Relaxed surfaces of IrRh5Se8 (P2/m)

Miller indices refer to the conventional cell with roughly a = 6.3 Å, b = 3.7 Å, c = 10.9 Å, beta = 92.0°. A slab's termination, or an adsorbate's site, needn't be the most stable one. Unless it was free, the lattice is the bulk crystal's, which may come from another functional.

A (101) slab (2 Ir, 10 Rh and 16 Se atoms), relaxed in r2SCAN:
28
Lattice="3.6716 0 0 0 13.1149 0 0 0 22.8554" pbc="T T F"
Se 0 4.206 7.208
Se 1.836 10.687 7.157
Se 0 7.602 7.532
Se 1.836 0.986 7.601
Rh 0 12.471 7.725
Rh 1.836 5.963 7.763
Rh 1.836 3.282 8.819
Ir 0 9.855 8.759
Se 1.836 5.435 10.06
Rh 0 6.97 10.105
Se 0 12.002 10.064
Rh 1.836 0.441 10.15
Se 1.836 9.008 10.227
Se 0 2.411 10.301
Se 1.836 0.781 12.628
Se 0 7.377 12.554
Rh 1.836 9.347 12.705
Rh 0 2.818 12.75
Se 1.836 4.354 12.796
Se 0 10.901 12.791
Rh 1.836 6.507 14.036
Ir 0 13.048 14.096
Rh 1.836 3.825 15.092
Rh 0 10.432 15.13
Se 0 2.186 15.323
Se 1.836 8.802 15.254
Se 0 5.582 15.647
Se 1.836 12.216 15.698

A (101) slab (2 Ir, 10 Rh and 16 Se atoms), relaxed in RPBE:
28
Lattice="3.7622 0 0 0 13.1149 0 0 0 23.0323" pbc="T T F"
Se 0 4.104 7.242
Se 1.881 10.576 7.196
Se 1.881 0.864 7.646
Se 0 7.483 7.55
Rh 1.881 5.836 7.811
Rh 0 12.348 7.76
Ir 0 9.765 8.809
Rh 1.881 3.196 8.86
Se 1.881 5.354 10.145
Rh 0 6.889 10.137
Se 0 11.926 10.145
Rh 1.881 0.367 10.209
Se 1.881 8.922 10.293
Se 0 2.309 10.393
Se 0 7.318 12.64
Se 1.881 0.706 12.739
Rh 1.881 9.26 12.824
Rh 0 2.739 12.895
Se 1.881 4.274 12.887
Se 0 10.817 12.887
Rh 1.881 6.431 14.172
Ir 0 12.978 14.223
Rh 1.881 3.792 15.221
Rh 0 10.395 15.272
Se 1.881 8.764 15.387
Se 0 2.145 15.482
Se 0 5.524 15.79
Se 1.881 12.167 15.836

A (101) slab with H added as an adsorbate (1 H, 4 Ir, 20 Rh and 32 Se atoms), relaxed in RPBE with the first 28 atoms held:
57
Lattice="7.5244 0 0 0 13.1149 0 0 0 23.0323" pbc="T T F"
Se 1.881 10.576 5.946
Se 5.643 10.576 5.946
Se 0 4.104 5.992
Se 3.762 4.104 5.992
Se 0 7.483 6.3
Se 3.762 7.483 6.3
Se 1.881 0.864 6.396
Se 5.643 0.864 6.396
Rh 0 12.348 6.51
Rh 3.762 12.348 6.51
Rh 1.881 5.836 6.561
Rh 5.643 5.836 6.561
Rh 1.881 3.196 7.61
Rh 5.643 3.196 7.61
Ir 0 9.765 7.559
Ir 3.762 9.765 7.559
Se 1.881 5.354 8.895
Se 5.643 5.354 8.895
Rh 0 6.889 8.887
Rh 3.762 6.889 8.887
Se 0 11.926 8.895
Se 3.762 11.926 8.895
Rh 1.881 0.367 8.959
Rh 5.643 0.367 8.959
Se 1.881 8.922 9.043
Se 5.643 8.922 9.043
Se 0 2.309 9.143
Se 3.762 2.309 9.143
Se 3.742 7.299 11.379
Se 7.479 7.33 11.38
Se 1.879 0.696 11.478
Se 5.817 0.672 11.495
Rh 0 2.712 11.618
Se 1.816 4.33 11.603
Rh 1.916 9.257 11.572
Se 3.747 10.878 11.614
Rh 3.6 2.719 11.677
Se 5.575 4.18 11.694
Se 7.511 10.776 11.659
Rh 5.465 9.172 11.77
Rh 5.592 6.388 12.843
Rh 1.787 6.501 12.921
Ir 3.857 0.018 13.001
Ir 0.105 12.835 13.032
Rh 1.919 3.825 13.93
Rh 3.689 10.414 13.95
Rh 5.747 3.793 14.039
Se 1.668 8.887 14.053
Rh 6.972 10.213 14.096
Se 0.074 2.12 14.247
Se 3.827 2.235 14.232
Se 5.34 8.526 14.306
Se 3.709 5.554 14.515
Se 2.092 12.301 14.548
Se 0.064 5.528 14.557
Se 5.659 12.292 14.574
H 7.33 10.343 15.621

A (101) slab with H added as an adsorbate (1 H, 4 Ir, 20 Rh and 32 Se atoms), relaxed in RPBE with the first 28 atoms held:
57
Lattice="7.5244 0 0 0 13.1149 0 0 0 23.0323" pbc="T T F"
Se 1.881 10.576 5.946
Se 5.643 10.576 5.946
Se 0 4.104 5.992
Se 3.762 4.104 5.992
Se 0 7.483 6.3
Se 3.762 7.483 6.3
Se 1.881 0.864 6.396
Se 5.643 0.864 6.396
Rh 0 12.348 6.51
Rh 3.762 12.348 6.51
Rh 1.881 5.836 6.561
Rh 5.643 5.836 6.561
Rh 1.881 3.196 7.61
Rh 5.643 3.196 7.61
Ir 0 9.765 7.559
Ir 3.762 9.765 7.559
Se 1.881 5.354 8.895
Se 5.643 5.354 8.895
Rh 0 6.889 8.887
Rh 3.762 6.889 8.887
Se 0 11.926 8.895
Se 3.762 11.926 8.895
Rh 1.881 0.367 8.959
Rh 5.643 0.367 8.959
Se 1.881 8.922 9.043
Se 5.643 8.922 9.043
Se 0 2.309 9.143
Se 3.762 2.309 9.143
Se 3.815 7.342 11.391
Se 7.47 7.341 11.393
Se 1.88 0.726 11.483
Se 5.644 0.666 11.494
Rh 5.644 9.309 11.487
Rh 0.058 2.73 11.64
Rh 3.704 2.732 11.638
Se 1.88 4.323 11.609
Rh 1.881 9.259 11.578
Se 5.644 4.224 11.67
Se 0.013 10.828 11.669
Se 3.749 10.829 11.669
Rh 5.642 6.384 12.908
Rh 1.882 6.506 12.943
Ir 3.763 12.97 13.033
Ir 7.522 12.968 13.033
Rh 1.878 3.795 13.924
Rh 5.641 3.79 14.025
Rh 4.21 10.15 13.956
Rh 7.076 10.15 13.956
Se 1.881 8.89 14.065
Se 3.781 2.158 14.23
Se 7.502 2.157 14.231
Se 0.068 5.525 14.537
Se 3.692 5.521 14.54
Se 5.642 12.143 14.539
Se 5.643 8.329 14.557
Se 1.881 12.336 14.608
H 1.881 0.453 15.482

A (101) slab (4 Ir, 20 Rh and 32 Se atoms), relaxed in RPBE with the first 28 atoms held:
56
Lattice="7.5244 0 0 0 13.1149 0 0 0 23.0323" pbc="T T F"
Se 1.881 10.576 5.946
Se 5.643 10.576 5.946
Se 0 4.104 5.992
Se 3.762 4.104 5.992
Se 0 7.483 6.3
Se 3.762 7.483 6.3
Se 1.881 0.864 6.396
Se 5.643 0.864 6.396
Rh 0 12.348 6.51
Rh 3.762 12.348 6.51
Rh 1.881 5.836 6.561
Rh 5.643 5.836 6.561
Rh 1.881 3.196 7.61
Rh 5.643 3.196 7.61
Ir 0 9.765 7.559
Ir 3.762 9.765 7.559
Se 1.881 5.354 8.895
Se 5.643 5.354 8.895
Rh 0 6.889 8.887
Rh 3.762 6.889 8.887
Se 0 11.926 8.895
Se 3.762 11.926 8.895
Rh 1.881 0.367 8.959
Rh 5.643 0.367 8.959
Se 1.881 8.922 9.043
Se 5.643 8.922 9.043
Se 0 2.309 9.143
Se 3.762 2.309 9.143
Se 0.002 7.32 11.389
Se 3.757 7.321 11.39
Se 1.813 0.695 11.485
Se 5.582 0.691 11.486
Rh 3.92 2.744 11.647
Rh 0.146 2.75 11.644
Se 2.004 4.279 11.641
Se 5.763 4.287 11.636
Rh 1.84 9.258 11.57
Rh 5.599 9.256 11.574
Se 3.719 10.815 11.648
Se 7.48 10.811 11.649
Rh 1.89 6.436 12.922
Rh 5.652 6.444 12.926
Ir 3.711 12.992 12.957
Ir 7.476 12.984 12.958
Rh 1.871 3.794 13.973
Rh 5.633 3.796 13.966
Rh 3.691 10.401 14.031
Rh 7.456 10.399 14.033
Se 1.824 8.772 14.135
Se 5.587 8.774 14.134
Se 7.513 2.149 14.224
Se 3.751 2.153 14.224
Se 3.736 5.528 14.543
Se 7.489 5.526 14.545
Se 1.831 12.179 14.586
Se 5.588 12.18 14.585

A (101) slab with S added as an adsorbate (4 Ir, 20 Rh, 1 S and 32 Se atoms), relaxed in RPBE with the first 28 atoms held:
57
Lattice="7.5244 0 0 0 13.1149 0 0 0 23.0323" pbc="T T F"
Se 1.881 10.576 5.946
Se 5.643 10.576 5.946
Se 0 4.104 5.992
Se 3.762 4.104 5.992
Se 0 7.483 6.3
Se 3.762 7.483 6.3
Se 1.881 0.864 6.396
Se 5.643 0.864 6.396
Rh 0 12.348 6.51
Rh 3.762 12.348 6.51
Rh 1.881 5.836 6.561
Rh 5.643 5.836 6.561
Rh 1.881 3.196 7.61
Rh 5.643 3.196 7.61
Ir 0 9.765 7.559
Ir 3.762 9.765 7.559
Se 1.881 5.354 8.895
Se 5.643 5.354 8.895
Rh 0 6.889 8.887
Rh 3.762 6.889 8.887
Se 0 11.926 8.895
Se 3.762 11.926 8.895
Rh 1.881 0.367 8.959
Rh 5.643 0.367 8.959
Se 1.881 8.922 9.043
Se 5.643 8.922 9.043
Se 0 2.309 9.143
Se 3.762 2.309 9.143
Se 3.587 7.328 11.343
Se 7.518 7.272 11.403
Se 2.06 0.69 11.488
Se 5.72 0.702 11.471
Rh 1.857 9.284 11.555
Rh 5.878 9.26 11.628
Se 0.082 10.927 11.557
Rh 3.627 2.742 11.71
Rh 7.281 2.763 11.665
Se 1.732 4.249 11.698
Se 5.474 4.351 11.674
Se 3.868 10.725 11.706
Rh 5.437 6.569 12.774
Rh 1.866 6.386 12.928
Ir 3.887 12.906 12.922
Ir 0.131 13.093 12.952
Rh 0.107 10.461 13.918
Rh 5.86 3.962 14.012
Se 0.161 2.234 14.131
Rh 2.24 3.761 14.104
Se 1.961 8.797 14.127
Rh 3.876 10.372 14.102
Se 4.027 2.14 14.193
Se 5.738 8.766 14.154
Se 3.925 5.61 14.563
Se 1.951 12.182 14.571
Se 5.806 12.198 14.574
Se 0.096 5.733 14.756
S 1.32 4.464 16.145

A (101) slab with S added as an adsorbate (4 Ir, 20 Rh, 1 S and 32 Se atoms), relaxed in RPBE with the first 28 atoms held:
57
Lattice="7.5244 0 0 0 13.1149 0 0 0 23.0323" pbc="T T F"
Se 1.881 10.576 5.946
Se 5.643 10.576 5.946
Se 0 4.104 5.992
Se 3.762 4.104 5.992
Se 0 7.483 6.3
Se 3.762 7.483 6.3
Se 1.881 0.864 6.396
Se 5.643 0.864 6.396
Rh 0 12.348 6.51
Rh 3.762 12.348 6.51
Rh 1.881 5.836 6.561
Rh 5.643 5.836 6.561
Rh 1.881 3.196 7.61
Rh 5.643 3.196 7.61
Ir 0 9.765 7.559
Ir 3.762 9.765 7.559
Se 1.881 5.354 8.895
Se 5.643 5.354 8.895
Rh 0 6.889 8.887
Rh 3.762 6.889 8.887
Se 0 11.926 8.895
Se 3.762 11.926 8.895
Rh 1.881 0.367 8.959
Rh 5.643 0.367 8.959
Se 1.881 8.922 9.043
Se 5.643 8.922 9.043
Se 0 2.309 9.143
Se 3.762 2.309 9.143
Se -0.001 7.343 11.39
Se 3.762 7.344 11.379
Se 1.936 0.724 11.496
Se 5.586 0.724 11.496
Rh 3.763 2.762 11.562
Rh 1.853 9.231 11.566
Rh 5.669 9.23 11.567
Se 7.523 10.841 11.631
Rh 0.002 2.725 11.679
Se 1.872 4.284 11.689
Se 5.655 4.282 11.69
Se 3.762 10.771 11.667
Ir 3.761 12.914 12.981
Ir 7.523 13.054 12.996
Rh 1.881 6.398 13.051
Rh 5.644 6.397 13.051
Rh 2.319 3.635 13.977
Rh 5.204 3.634 13.977
Rh 7.523 10.402 14.005
Se 1.887 8.766 14.141
Se 5.636 8.764 14.143
Rh 3.762 10.363 14.06
Se -0.001 2.278 14.156
Se 3.762 5.602 14.54
Se 3.761 1.791 14.578
Se 0.001 5.61 14.594
Se 1.814 12.164 14.588
Se 5.708 12.165 14.588
S 0.002 6.589 16.469
